Relaxed structures from a DFT study of the reaction SiMe3(NMe2) → SiMe3* + NMe2* (dissociative adsorption) on Ru(0001), with a quarter layer of O in hcp hollows (2×2)

They can include metastable forms and reference structures, such as a clean host or a free molecule. Learned potentials proposed many of the starting structures, and made any amorphous part.

A slab (C5H15NO4Ru64Si), relaxed in r2SCAN+rVV10 with the first 32 atoms held:
90
Lattice="10.788 0 0 -5.394 9.3427 0 0 0 25" pbc="T T F"
Ru 0 1.557 6
Ru 2.697 1.557 6
Ru 5.394 1.557 6
Ru 8.091 1.557 6
Ru -1.348 3.893 6
Ru 1.349 3.893 6
Ru 4.046 3.893 6
Ru 6.743 3.893 6
Ru -2.697 6.229 6
Ru 0 6.229 6
Ru 2.697 6.229 6
Ru 5.394 6.229 6
Ru -4.045 8.564 6
Ru -1.348 8.564 6
Ru 1.349 8.564 6
Ru 4.046 8.564 6
Ru 1.349 0.779 8.126
Ru 4.045 0.779 8.126
Ru 6.743 0.779 8.126
Ru 9.44 0.779 8.126
Ru 0 3.114 8.126
Ru 2.697 3.114 8.126
Ru 5.394 3.114 8.126
Ru 8.091 3.114 8.126
Ru -1.348 5.45 8.126
Ru 1.349 5.45 8.126
Ru 4.046 5.45 8.126
Ru 6.743 5.45 8.126
Ru -2.697 7.786 8.126
Ru 0 7.786 8.126
Ru 2.697 7.786 8.126
Ru 5.394 7.786 8.126
Ru -0.003 1.559 10.217
Ru 5.388 1.558 10.217
Ru -2.702 6.238 10.225
Ru 2.692 6.232 10.217
Ru 2.692 1.53 10.268
Ru 8.087 1.526 10.275
Ru -1.323 3.907 10.271
Ru 1.321 3.91 10.273
Ru 4.069 3.911 10.272
Ru 6.715 3.904 10.269
Ru -0.003 6.203 10.278
Ru 5.389 6.204 10.278
Ru -4.019 8.577 10.288
Ru -1.38 8.573 10.286
Ru 1.369 8.58 10.285
Ru 4.019 8.58 10.283
Ru 2.694 3.121 12.265
Ru 8.09 3.116 12.268
Ru 6.661 5.383 12.346
Ru -0.004 7.79 12.289
Ru 5.39 7.788 12.31
Ru 6.822 0.737 12.373
Ru 9.353 0.745 12.367
Ru 1.424 0.76 12.35
Ru 3.969 0.753 12.352
Ru -0.001 3.209 12.374
Ru 5.392 3.209 12.369
Ru -1.268 5.394 12.358
Ru 1.269 5.407 12.371
Ru 4.112 5.397 12.363
Ru -2.693 7.903 12.423
Ru 2.688 7.881 12.37
O -0.003 1.557 13.515
O 5.403 1.566 13.508
O -2.705 6.185 13.474
O 2.697 6.234 13.509
H 5.627 7.065 14.211
H 5.417 8.831 14.72
H -0.455 8.225 14.754
H 3.696 0.954 14.989
C 5.478 7.791 15.051
H 1.986 0.914 15.435
H -1.148 6.722 15.402
N -2.453 8.373 15.406
H 4.523 7.519 15.507
C -1.122 7.802 15.534
C 2.964 0.472 15.644
H 7.602 5.215 15.589
Si -3.822 7.557 16.171
C 7.32 5.759 16.491
H -0.651 8.039 16.5
H 3.243 0.712 16.68
H 6.42 5.29 16.899
H -2.674 5.637 17.232
H 0.85 0.077 17.681
C -4.218 8.385 17.804
H 5.765 7.843 18.307
H -3.353 8.381 18.472

A slab (C5H15NO4Ru64Si), relaxed in r2SCAN+rVV10 with the first 32 atoms held:
90
Lattice="10.788 0 0 -5.394 9.3427 0 0 0 25" pbc="T T F"
Ru 0 1.557 6
Ru 2.697 1.557 6
Ru 5.394 1.557 6
Ru 8.091 1.557 6
Ru -1.348 3.893 6
Ru 1.349 3.893 6
Ru 4.046 3.893 6
Ru 6.743 3.893 6
Ru -2.697 6.229 6
Ru 0 6.229 6
Ru 2.697 6.229 6
Ru 5.394 6.229 6
Ru -4.045 8.564 6
Ru -1.348 8.564 6
Ru 1.349 8.564 6
Ru 4.046 8.564 6
Ru 1.349 0.779 8.126
Ru 4.045 0.779 8.126
Ru 6.743 0.779 8.126
Ru 9.44 0.779 8.126
Ru 0 3.114 8.126
Ru 2.697 3.114 8.126
Ru 5.394 3.114 8.126
Ru 8.091 3.114 8.126
Ru -1.348 5.45 8.126
Ru 1.349 5.45 8.126
Ru 4.046 5.45 8.126
Ru 6.743 5.45 8.126
Ru -2.697 7.786 8.126
Ru 0 7.786 8.126
Ru 2.697 7.786 8.126
Ru 5.394 7.786 8.126
Ru -0.006 1.561 10.217
Ru 5.389 1.56 10.219
Ru -2.702 6.231 10.218
Ru 2.692 6.231 10.219
Ru 2.693 1.529 10.277
Ru 8.086 1.529 10.28
Ru -1.325 3.91 10.278
Ru 1.321 3.909 10.277
Ru 4.069 3.91 10.279
Ru 6.717 3.907 10.279
Ru -0.002 6.2 10.279
Ru 5.389 6.196 10.275
Ru -4.02 8.583 10.271
Ru -1.375 8.579 10.278
Ru 1.371 8.581 10.282
Ru 4.014 8.582 10.272
Ru 2.694 3.116 12.273
Ru 8.09 3.115 12.275
Ru -0.002 7.786 12.278
Ru 5.397 7.787 12.285
Ru 1.427 0.743 12.362
Ru 3.963 0.738 12.369
Ru 6.816 0.735 12.376
Ru 9.353 0.74 12.367
Ru -0.003 3.208 12.375
Ru 5.391 3.206 12.375
Ru -1.272 5.406 12.371
Ru 1.268 5.406 12.377
Ru 4.116 5.399 12.367
Ru 6.664 5.397 12.367
Ru -2.695 7.882 12.361
Ru 2.69 7.879 12.369
O -0.007 1.555 13.509
O 5.385 1.557 13.511
O -2.702 6.233 13.498
O 2.702 6.234 13.51
H 5.578 7.667 14.156
H -1.311 8.135 14.938
H 2.046 1.013 15.24
H 6.406 5.507 15.308
C 5.368 7.98 15.275
H 5.323 9.067 15.264
H 4.383 7.539 15.455
H -1.336 6.696 15.956
C -1.419 7.785 15.971
N 6.372 7.465 16.101
C 2.09 0.829 16.318
C 6.31 6.024 16.273
H -0.58 8.186 16.547
H 2.936 1.405 16.704
H 5.355 5.727 16.721
Si -3.034 8.372 16.706
H 1.179 1.23 16.766
H 7.119 5.679 16.918
C -2.975 8.094 18.555
H -2.809 7.045 18.807
H -3.903 8.412 19.035
H -2.154 8.667 18.994

A slab (C5H15NO4Ru64Si), relaxed in r2SCAN+rVV10 with the first 32 atoms held:
90
Lattice="10.788 0 0 -5.394 9.3427 0 0 0 25" pbc="T T F"
Ru 0 1.557 6
Ru 2.697 1.557 6
Ru 5.394 1.557 6
Ru 8.091 1.557 6
Ru -1.348 3.893 6
Ru 1.349 3.893 6
Ru 4.046 3.893 6
Ru 6.743 3.893 6
Ru -2.697 6.229 6
Ru 0 6.229 6
Ru 2.697 6.229 6
Ru 5.394 6.229 6
Ru -4.045 8.564 6
Ru -1.348 8.564 6
Ru 1.349 8.564 6
Ru 4.046 8.564 6
Ru 1.349 0.779 8.126
Ru 4.045 0.779 8.126
Ru 6.743 0.779 8.126
Ru 9.44 0.779 8.126
Ru 0 3.114 8.126
Ru 2.697 3.114 8.126
Ru 5.394 3.114 8.126
Ru 8.091 3.114 8.126
Ru -1.348 5.45 8.126
Ru 1.349 5.45 8.126
Ru 4.046 5.45 8.126
Ru 6.743 5.45 8.126
Ru -2.697 7.786 8.126
Ru 0 7.786 8.126
Ru 2.697 7.786 8.126
Ru 5.394 7.786 8.126
Ru -0.003 1.56 10.219
Ru 5.389 1.56 10.219
Ru -2.701 6.232 10.22
Ru 2.692 6.232 10.213
Ru 2.694 1.527 10.281
Ru 8.087 1.532 10.277
Ru -1.325 3.911 10.278
Ru 1.322 3.909 10.274
Ru 4.068 3.908 10.278
Ru 6.715 3.91 10.279
Ru -0.004 6.201 10.278
Ru 5.394 6.199 10.275
Ru -4.022 8.58 10.283
Ru -1.377 8.578 10.284
Ru 1.369 8.583 10.274
Ru 4.017 8.581 10.274
Ru 2.694 3.116 12.274
Ru 8.088 3.119 12.273
Ru 0 7.787 12.287
Ru 5.376 7.786 12.295
Ru 2.687 7.887 12.349
Ru 1.431 0.738 12.371
Ru 3.965 0.736 12.376
Ru 6.818 0.741 12.364
Ru 9.357 0.748 12.37
Ru 0.001 3.212 12.371
Ru 5.39 3.207 12.376
Ru -1.274 5.405 12.374
Ru 1.27 5.402 12.363
Ru 4.123 5.398 12.359
Ru 6.667 5.402 12.37
Ru -2.698 7.877 12.376
O 0.011 1.568 13.501
O 5.395 1.556 13.512
O -2.702 6.231 13.511
O 2.704 6.241 13.489
H 4.92 7.835 14.219
H 0.738 7.175 14.67
H 8.799 0.652 14.922
C 4.901 7.643 15.371
H 0.713 8.786 15.424
H 4.973 6.563 15.48
H 2.975 5.088 15.568
C 0.781 7.713 15.627
H 5.819 8.133 15.713
C 9.06 0.282 15.931
N 3.741 8.179 15.959
H 10.02 0.732 16.201
H -0.104 7.428 16.203
H 8.293 0.644 16.618
C 2.738 5.466 16.563
Si 2.352 7.286 16.566
H 1.863 4.918 16.923
H 3.568 5.234 17.235
C 2.084 7.848 18.333
H 1.786 8.896 18.403
H 1.286 7.257 18.792
H 2.988 7.713 18.931

A slab (C5H15NO4Ru64Si), relaxed in r2SCAN+rVV10 with the first 32 atoms held:
90
Lattice="10.788 0 0 -5.394 9.3427 0 0 0 25" pbc="T T F"
Ru 0 1.557 6
Ru 2.697 1.557 6
Ru 5.394 1.557 6
Ru 8.091 1.557 6
Ru -1.348 3.893 6
Ru 1.348 3.893 6
Ru 4.045 3.893 6
Ru 6.743 3.893 6
Ru -2.697 6.228 6
Ru 0 6.228 6
Ru 2.697 6.228 6
Ru 5.394 6.228 6
Ru -4.045 8.564 6
Ru -1.348 8.564 6
Ru 1.348 8.564 6
Ru 4.045 8.564 6
Ru 1.348 0.779 8.126
Ru 4.045 0.779 8.126
Ru 6.743 0.779 8.126
Ru 9.44 0.779 8.126
Ru 0 3.114 8.126
Ru 2.697 3.114 8.126
Ru 5.394 3.114 8.126
Ru 8.091 3.114 8.126
Ru -1.348 5.45 8.126
Ru 1.348 5.45 8.126
Ru 4.045 5.45 8.126
Ru 6.743 5.45 8.126
Ru -2.697 7.786 8.126
Ru 0 7.786 8.126
Ru 2.697 7.786 8.126
Ru 5.394 7.786 8.126
Ru -0.004 1.558 10.217
Ru 5.387 1.559 10.217
Ru -2.703 6.238 10.225
Ru 2.691 6.233 10.217
Ru 2.693 1.53 10.267
Ru 8.087 1.526 10.275
Ru -1.325 3.906 10.269
Ru 1.321 3.91 10.272
Ru 4.069 3.911 10.273
Ru 6.713 3.905 10.27
Ru -0.002 6.204 10.278
Ru 5.389 6.203 10.277
Ru -4.02 8.575 10.287
Ru -1.381 8.576 10.288
Ru 1.369 8.581 10.283
Ru 4.02 8.578 10.285
Ru 3.96 0.76 12.349
Ru 2.695 3.121 12.265
Ru 8.087 3.116 12.267
Ru -1.278 5.385 12.345
Ru -0.002 7.788 12.31
Ru 5.392 7.789 12.289
Ru 6.819 0.747 12.367
Ru 9.35 0.736 12.373
Ru 1.413 0.756 12.351
Ru -0.004 3.21 12.369
Ru 5.388 3.21 12.373
Ru 1.274 5.396 12.363
Ru 4.115 5.408 12.371
Ru 6.653 5.394 12.357
Ru -2.709 7.905 12.428
Ru 2.699 7.881 12.37
O -0.023 1.567 13.508
O 5.385 1.557 13.516
O -2.701 6.183 13.475
O 2.686 6.235 13.51
H -0.231 7.056 14.21
H -0.023 8.826 14.712
H 5.839 8.249 14.775
H 1.708 0.961 14.978
C -0.084 7.787 15.048
H 3.419 0.913 15.42
H 6.534 6.733 15.388
N -2.939 8.376 15.389
H 0.871 7.518 15.505
C -4.272 7.811 15.535
C 2.44 0.475 15.63
H -2.215 5.215 15.583
Si -1.575 7.556 16.163
C -1.937 5.759 16.484
H 6.067 8.036 16.514
H 2.164 0.714 16.668
H -1.04 5.29 16.899
H -2.735 5.641 17.221
H 4.538 0.073 17.677
C -1.188 8.383 17.798
H -0.389 7.837 18.306
H -2.058 8.384 18.46

A slab (C5H15NO4Ru64Si), relaxed in r2SCAN+rVV10 with the first 32 atoms held:
90
Lattice="10.788 0 0 -5.394 9.3427 0 0 0 25" pbc="T T F"
Ru 0 1.557 6
Ru 2.697 1.557 6
Ru 5.394 1.557 6
Ru 8.091 1.557 6
Ru -1.348 3.893 6
Ru 1.349 3.893 6
Ru 4.046 3.893 6
Ru 6.743 3.893 6
Ru -2.697 6.229 6
Ru 0 6.229 6
Ru 2.697 6.229 6
Ru 5.394 6.229 6
Ru -4.045 8.564 6
Ru -1.348 8.564 6
Ru 1.349 8.564 6
Ru 4.046 8.564 6
Ru 1.349 0.779 8.126
Ru 4.045 0.779 8.126
Ru 6.743 0.779 8.126
Ru 9.44 0.779 8.126
Ru 0 3.114 8.126
Ru 2.697 3.114 8.126
Ru 5.394 3.114 8.126
Ru 8.091 3.114 8.126
Ru -1.348 5.45 8.126
Ru 1.349 5.45 8.126
Ru 4.046 5.45 8.126
Ru 6.743 5.45 8.126
Ru -2.697 7.786 8.126
Ru 0 7.786 8.126
Ru 2.697 7.786 8.126
Ru 5.394 7.786 8.126
Ru 0.005 1.562 10.219
Ru 5.388 1.561 10.209
Ru -2.705 6.229 10.245
Ru 0.005 6.206 10.239
Ru 2.69 6.23 10.215
Ru -1.365 8.589 10.242
Ru 2.687 1.533 10.278
Ru 8.081 1.545 10.284
Ru -1.34 3.893 10.271
Ru 1.315 3.905 10.278
Ru 4.06 3.902 10.274
Ru 6.723 3.895 10.269
Ru 5.38 6.234 10.263
Ru -4.052 8.577 10.264
Ru 1.365 8.577 10.287
Ru 4.042 8.561 10.294
Ru 2.683 3.114 12.279
Ru 8.08 3.159 12.289
Ru 4.1 5.387 12.342
Ru 6.708 5.404 12.298
Ru -1.325 5.459 12.334
Ru -2.651 7.82 12.302
Ru -0.063 7.759 12.266
Ru 1.435 0.745 12.362
Ru 6.817 0.744 12.374
Ru 3.977 0.776 12.353
Ru 9.353 0.751 12.363
Ru -0.003 3.224 12.37
Ru 5.387 3.203 12.365
Ru 1.295 5.396 12.356
Ru 5.417 7.755 12.437
Ru 2.685 7.879 12.373
O 0.004 1.573 13.484
O 5.397 1.567 13.517
O 2.7 6.225 13.504
O -1.315 7.027 13.88
N 5.399 7.562 14.379
H 6.777 5.948 14.463
H 4.194 9.229 14.848
C 5.967 6.418 15.055
H 5.206 5.65 15.254
C 4.594 8.328 15.309
H 0.98 8.612 15.322
H 1.374 6.895 15.486
Si -1.078 7.254 15.525
H -3.17 8.606 15.599
H 3.662 0.272 15.655
H 3.753 7.721 15.673
C 0.705 7.686 15.835
H -0.758 4.876 16.024
H 6.412 6.714 16.015
C -2.167 8.682 16.025
H -2.471 5.261 16.133
H 5.201 8.62 16.178
C -1.472 5.634 16.36
H 0.875 7.831 16.906
H -2.255 8.763 17.112
H -1.38 5.72 17.446

A slab (C5H15NO4Ru64Si), relaxed in r2SCAN+rVV10 with the first 32 atoms held:
90
Lattice="10.788 0 0 -5.394 9.3427 0 0 0 25" pbc="T T F"
Ru 0 1.557 6
Ru 2.697 1.557 6
Ru 5.394 1.557 6
Ru 8.091 1.557 6
Ru -1.348 3.893 6
Ru 1.349 3.893 6
Ru 4.046 3.893 6
Ru 6.743 3.893 6
Ru -2.697 6.229 6
Ru 0 6.229 6
Ru 2.697 6.229 6
Ru 5.394 6.229 6
Ru -4.045 8.564 6
Ru -1.348 8.564 6
Ru 1.349 8.564 6
Ru 4.046 8.564 6
Ru 1.349 0.779 8.126
Ru 4.045 0.779 8.126
Ru 6.743 0.779 8.126
Ru 9.44 0.779 8.126
Ru 0 3.114 8.126
Ru 2.697 3.114 8.126
Ru 5.394 3.114 8.126
Ru 8.091 3.114 8.126
Ru -1.348 5.45 8.126
Ru 1.349 5.45 8.126
Ru 4.046 5.45 8.126
Ru 6.743 5.45 8.126
Ru -2.697 7.786 8.126
Ru 0 7.786 8.126
Ru 2.697 7.786 8.126
Ru 5.394 7.786 8.126
Ru 0 1.557 10.228
Ru 5.388 1.567 10.232
Ru -2.708 6.229 10.233
Ru 2.689 6.233 10.205
Ru 2.709 1.534 10.268
Ru 8.098 1.525 10.267
Ru -1.317 3.902 10.267
Ru 1.322 3.909 10.272
Ru 4.066 3.921 10.271
Ru 6.718 3.908 10.26
Ru -0.009 6.196 10.265
Ru 5.38 6.196 10.271
Ru -4.02 8.565 10.268
Ru -1.395 8.591 10.265
Ru 1.372 8.588 10.266
Ru 4.019 8.578 10.272
Ru 0.008 7.782 12.25
Ru 1.361 0.771 12.315
Ru 2.7 3.121 12.276
Ru 8.095 3.112 12.261
Ru 5.39 7.779 12.275
Ru 6.829 0.74 12.358
Ru 9.352 0.726 12.373
Ru 0.001 3.215 12.373
Ru 5.404 3.174 12.354
Ru -1.272 5.395 12.357
Ru 1.271 5.403 12.354
Ru 4.131 5.401 12.428
Ru 6.695 5.411 12.356
Ru 2.699 7.874 12.354
Ru 3.964 0.734 12.46
Ru -2.698 7.878 12.459
O -0.035 1.577 13.518
O 5.461 1.577 13.541
O -2.68 6.162 13.54
O 2.637 6.262 13.513
N -1.944 8.908 14.137
H -0.029 7.828 14.209
H 1.678 0.581 14.736
Si 4.951 4.929 14.797
C -0.838 8.269 14.843
H 3.462 2.966 15.11
H 5.845 7.233 15.091
C 2.543 0.08 15.17
H 6.541 3.005 15.18
H 7.415 4.553 15.196
H 2.539 4.47 15.307
H 4.089 7.218 15.348
H -1.204 7.432 15.447
C 3.49 3.981 15.523
C 6.486 4.054 15.474
C 5.014 6.668 15.529
H -0.318 8.999 15.473
H 3.076 0.795 15.807
H -3.206 8.596 15.796
H 3.598 3.891 16.61
H 6.395 4.093 16.568
H 5.185 6.617 16.611

A slab (C5H15NO4Ru64Si), relaxed in r2SCAN+rVV10 with the first 32 atoms held:
90
Lattice="10.788 0 0 -5.394 9.3427 0 0 0 25" pbc="T T F"
Ru 0 1.557 6
Ru 2.697 1.557 6
Ru 5.394 1.557 6
Ru 8.091 1.557 6
Ru -1.348 3.893 6
Ru 1.349 3.893 6
Ru 4.046 3.893 6
Ru 6.743 3.893 6
Ru -2.697 6.229 6
Ru 0 6.229 6
Ru 2.697 6.229 6
Ru 5.394 6.229 6
Ru -4.045 8.564 6
Ru -1.348 8.564 6
Ru 1.349 8.564 6
Ru 4.046 8.564 6
Ru 1.349 0.779 8.126
Ru 4.045 0.779 8.126
Ru 6.743 0.779 8.126
Ru 9.44 0.779 8.126
Ru 0 3.114 8.126
Ru 2.697 3.114 8.126
Ru 5.394 3.114 8.126
Ru 8.091 3.114 8.126
Ru -1.348 5.45 8.126
Ru 1.349 5.45 8.126
Ru 4.046 5.45 8.126
Ru 6.743 5.45 8.126
Ru -2.697 7.786 8.126
Ru 0 7.786 8.126
Ru 2.697 7.786 8.126
Ru 5.394 7.786 8.126
Ru -0.003 1.568 10.222
Ru 5.385 1.558 10.225
Ru -2.695 6.234 10.229
Ru 2.695 6.23 10.215
Ru 2.683 1.534 10.265
Ru 8.083 1.533 10.271
Ru -1.324 3.907 10.255
Ru 1.324 3.908 10.267
Ru 4.069 3.915 10.276
Ru 6.707 3.9 10.262
Ru 0.002 6.21 10.256
Ru 5.391 6.202 10.263
Ru -4.003 8.583 10.255
Ru -1.381 8.558 10.262
Ru 1.37 8.579 10.278
Ru 4.017 8.581 10.273
Ru 9.351 0.742 12.349
Ru 4.02 0.762 12.32
Ru 2.691 3.119 12.268
Ru 8.088 3.124 12.272
Ru -1.3 5.434 12.326
Ru 6.683 5.408 12.337
Ru -0.022 7.775 12.273
Ru 5.392 7.778 12.263
Ru 1.424 0.729 12.43
Ru 6.82 0.727 12.372
Ru 0.003 3.225 12.35
Ru 5.383 3.218 12.367
Ru 1.267 5.41 12.361
Ru 4.118 5.403 12.368
Ru 2.686 7.881 12.367
Ru -2.682 7.872 12.568
O -0.056 1.62 13.498
O 5.41 1.587 13.51
O 2.689 6.223 13.5
O -2.709 6.016 13.851
H 5.604 7.577 14.213
N -3.514 8.98 14.152
H 7.574 3.13 14.462
H 3.602 0.705 14.782
H -1.445 3.07 14.804
C -4.708 8.422 14.784
H 5.335 9.197 14.979
C 2.686 0.281 15.194
C 8.383 3.456 15.151
Si -2.428 5.313 15.361
H 0.025 5.625 15.369
H 2.107 1.087 15.662
H -4.449 7.93 15.723
C -0.807 5.968 15.991
H -0.792 7.062 15.984
H -2.438 8.892 15.966
H 8.146 2.944 16.09
H 5.992 5.607 16.091
C 6.976 5.68 16.561
H -0.628 5.635 17.017
H -3.725 6.649 17.055
H 7.015 4.919 17.346

A slab (C5H15NO4Ru64Si), relaxed in r2SCAN+rVV10 with the first 32 atoms held:
90
Lattice="10.788 0 0 -5.394 9.3427 0 0 0 25" pbc="T T F"
Ru 0 1.557 6
Ru 2.697 1.557 6
Ru 5.394 1.557 6
Ru 8.091 1.557 6
Ru -1.348 3.893 6
Ru 1.348 3.893 6
Ru 4.045 3.893 6
Ru 6.743 3.893 6
Ru -2.697 6.228 6
Ru 0 6.228 6
Ru 2.697 6.228 6
Ru 5.394 6.228 6
Ru -4.045 8.564 6
Ru -1.348 8.564 6
Ru 1.348 8.564 6
Ru 4.045 8.564 6
Ru 1.348 0.779 8.126
Ru 4.045 0.779 8.126
Ru 6.743 0.779 8.126
Ru 9.44 0.779 8.126
Ru 0 3.114 8.126
Ru 2.697 3.114 8.126
Ru 5.394 3.114 8.126
Ru 8.091 3.114 8.126
Ru -1.348 5.45 8.126
Ru 1.348 5.45 8.126
Ru 4.045 5.45 8.126
Ru 6.743 5.45 8.126
Ru -2.697 7.786 8.126
Ru 0 7.786 8.126
Ru 2.697 7.786 8.126
Ru 5.394 7.786 8.126
Ru 0.005 1.563 10.217
Ru 5.389 1.558 10.223
Ru 0.007 6.204 10.244
Ru 2.685 6.226 10.224
Ru 5.387 6.195 10.247
Ru -1.367 8.591 10.241
Ru 2.684 1.53 10.275
Ru 8.086 1.541 10.287
Ru -1.335 3.892 10.269
Ru 1.32 3.906 10.276
Ru 4.052 3.917 10.266
Ru 6.739 3.906 10.252
Ru -2.704 6.218 10.251
Ru -4.035 8.583 10.263
Ru 1.368 8.582 10.279
Ru 4.022 8.573 10.284
Ru 2.691 3.119 12.273
Ru 5.398 3.123 12.306
Ru 8.092 3.16 12.285
Ru -1.317 5.459 12.339
Ru -2.662 7.805 12.312
Ru -0.057 7.763 12.262
Ru 5.417 7.785 12.271
Ru 1.439 0.744 12.363
Ru 6.827 0.731 12.383
Ru 9.358 0.744 12.372
Ru 3.964 0.765 12.356
Ru 0.006 3.214 12.373
Ru 1.302 5.398 12.364
Ru 4.14 5.414 12.44
Ru 6.678 5.414 12.371
Ru 2.688 7.873 12.368
O 5.397 1.523 13.53
O 0 1.559 13.495
O 2.658 6.258 13.533
O -1.307 7.05 13.864
N 5.447 5.553 14.116
H 5.722 7.724 14.206
H 5.381 3.513 14.716
C 5.371 6.839 14.805
C 5.276 4.512 15.139
H 4.358 7.046 15.165
H 3.771 0.289 15.541
Si -1.181 7.211 15.527
H 1.047 8.274 15.525
H 4.281 4.597 15.592
H -2.757 5.335 15.585
H 1.196 6.517 15.605
H 6.07 6.855 15.651
H -3.141 8.75 15.682
H 6.029 4.63 15.927
C 0.617 7.37 15.968
C -2.097 8.761 16.005
C -1.937 5.659 16.233
H -1.207 4.846 16.251
H 0.741 7.433 17.053
H -2.078 8.908 17.089
H -2.324 5.796 17.245
